Relaxed structures: Fm-3m LuS(100) on P-6m2 WC(10-10)

5 cells of LuS(100) on 9 of WC(10-10), with [031] along [0001]; the film is strained by +3.2% and +0.7% in the plane and −0.2% along its normal. The learned potential PET-MAD placed the film on the substrate, for up to three pairs of terminations. DFT then relaxed up to 6 Å on each side of the interface, with the rest of the substrate held and the rest of the film rigid, and the same atoms of each slab alone.

The interface (45 C, 25 Lu, 25 S and 45 W atoms), relaxed in r2SCAN+rVV10:
140
Lattice="8.4986 0 0 0 8.7147 0 0 0 38.4" pbc="T T F"
W 2.83 0 7.001
W 5.663 0 7.001
W 8.496 0 7.001
W 2.83 2.904 7.001
W 5.663 2.904 7.001
W 8.496 2.904 7.001
W 2.83 5.809 7.001
W 5.663 5.809 7.001
W 8.496 5.809 7.001
C 1.413 1.452 7.727
C 4.246 1.452 7.727
C 7.079 1.452 7.727
C 1.413 4.357 7.727
C 4.246 4.357 7.727
C 7.079 4.357 7.727
C 1.413 7.262 7.727
C 4.246 7.262 7.727
C 7.079 7.262 7.727
W 2.831 1.452 9.432
W 5.664 1.452 9.432
W 8.497 1.452 9.432
W 2.831 4.357 9.432
W 5.664 4.357 9.432
W 8.497 4.357 9.432
W 2.831 7.262 9.432
W 5.664 7.262 9.432
W 8.497 7.262 9.432
C 1.411 0 10.288
C 4.244 0 10.288
C 7.077 0 10.288
C 1.411 2.905 10.288
C 4.244 2.905 10.288
C 7.077 2.905 10.288
C 1.411 5.81 10.288
C 4.244 5.81 10.288
C 7.077 5.81 10.288
W 0 0 11.962
W 2.833 0 11.962
W 5.666 0 11.962
W 0 2.905 11.962
W 2.833 2.905 11.962
W 5.666 2.905 11.962
W 0 5.81 11.962
W 2.833 5.81 11.962
W 5.666 5.81 11.962
C 1.416 1.452 12.801
C 4.249 1.452 12.801
C 7.082 1.452 12.801
C 1.416 4.357 12.801
C 4.249 4.357 12.801
C 7.082 4.357 12.801
C 1.416 7.262 12.801
C 4.249 7.262 12.801
C 7.082 7.262 12.801
W 5.664 1.447 14.482
W 8.495 1.449 14.476
W 2.833 1.45 14.474
W 2.829 4.359 14.475
W 5.666 4.357 14.473
W 8.497 4.356 14.482
W 2.831 7.26 14.474
W 5.666 7.264 14.484
W 8.496 7.256 14.483
C 1.419 2.907 15.302
C 4.243 2.901 15.299
C 7.084 2.899 15.316
C 1.408 5.809 15.323
C 4.24 5.811 15.298
C 7.089 5.806 15.326
C 1.417 8.711 15.293
C 4.256 8.711 15.325
C 7.07 8.71 15.335
W 8.495 0.036 16.97
W 0.007 2.913 16.983
W 2.828 2.905 17.003
W 5.647 2.883 16.962
W 2.831 5.825 16.996
W 5.674 5.764 16.962
W 8.488 5.806 17.035
W 2.821 8.688 16.98
W 5.663 8.703 17.038
C 1.473 1.424 17.646
C 4.23 4.399 17.63
C 1.4 4.351 17.744
C 1.343 7.255 17.733
C 4.261 1.456 17.752
C 7.127 1.481 17.802
C 7.036 4.278 17.772
C 4.254 7.277 17.756
C 7.051 7.235 17.922
Lu 5.231 6.508 19.722
Lu 0.01 7.863 19.724
Lu 3.424 1.158 19.832
Lu 6.929 2.823 19.782
Lu 1.867 4.591 19.933
S 5.987 0.262 20.616
S 0.92 2.021 20.626
S 4.376 3.692 20.624
S 7.788 5.408 20.631
S 2.644 7.209 20.634
Lu 6.019 0.211 23.217
S 3.471 1.091 23.196
Lu 0.922 1.964 23.214
S 6.878 2.831 23.2
Lu 4.337 3.7 23.214
S 1.789 4.575 23.191
Lu 7.741 5.455 23.224
S 5.186 6.314 23.195
Lu 2.63 7.189 23.215
S 0.075 8.068 23.19
S 6.029 0.218 25.904
Lu 3.48 1.09 25.904
S 0.93 1.961 25.904
Lu 6.879 2.833 25.904
S 4.33 3.704 25.904
Lu 1.78 4.576 25.904
S 7.729 5.447 25.904
Lu 5.18 6.318 25.904
S 2.63 7.19 25.904
Lu 0.08 8.062 25.904
S 3.481 1.093 28.533
S 6.88 2.836 28.533
S 1.781 4.579 28.533
S 5.18 6.322 28.533
S 0.081 8.065 28.533
Lu 6.032 0.22 28.591
Lu 0.932 1.963 28.591
Lu 4.332 3.706 28.591
Lu 7.731 5.449 28.591
Lu 2.632 7.192 28.591
Lu 3.485 1.088 31.088
Lu 6.884 2.831 31.088
Lu 1.785 4.574 31.088
Lu 5.184 6.317 31.088
Lu 0.085 8.06 31.088
S 6.035 0.219 31.384
S 0.936 1.962 31.384
S 4.335 3.705 31.384
S 7.735 5.448 31.384
S 2.636 7.191 31.384

The strained slab of Fm-3m LuS(100) alone (25 Lu and 25 S atoms), relaxed in r2SCAN+rVV10:
50
Lattice="8.4986 0 0 0 8.7147 0 0 0 24" pbc="T T F"
S 5.996 0.199 6.504
S 0.896 1.942 6.504
S 4.296 3.685 6.504
S 7.695 5.428 6.504
S 2.596 7.171 6.504
Lu 3.446 1.071 6.863
Lu 6.846 2.814 6.863
Lu 1.746 4.556 6.863
Lu 5.146 6.3 6.863
Lu 0.047 8.043 6.863
Lu 5.995 0.201 9.263
Lu 0.896 1.944 9.263
Lu 4.295 3.686 9.263
Lu 7.695 5.429 9.263
Lu 2.595 7.172 9.264
S 3.445 1.072 9.398
S 6.845 2.815 9.398
S 1.746 4.558 9.398
S 5.145 6.301 9.398
S 0.046 8.044 9.398
S 5.994 0.201 12.001
Lu 3.444 1.072 12.001
S 0.895 1.944 12.001
Lu 6.844 2.815 12.001
S 4.294 3.687 12.001
Lu 1.745 4.558 12.001
S 7.694 5.429 12.001
Lu 5.144 6.301 12.001
S 2.595 7.172 12.001
Lu 0.045 8.044 12.001
S 3.445 1.075 14.631
S 6.845 2.818 14.631
S 1.746 4.561 14.631
S 5.145 6.304 14.631
S 0.046 8.047 14.631
Lu 5.996 0.202 14.689
Lu 0.897 1.945 14.689
Lu 4.296 3.688 14.689
Lu 7.696 5.431 14.689
Lu 2.597 7.174 14.689
Lu 3.449 1.07 17.186
Lu 6.849 2.813 17.186
Lu 1.749 4.556 17.186
Lu 5.149 6.299 17.186
Lu 0.05 8.042 17.186
S 6 0.202 17.481
S 0.9 1.944 17.481
S 4.3 3.687 17.481
S 7.699 5.43 17.481
S 2.6 7.173 17.481
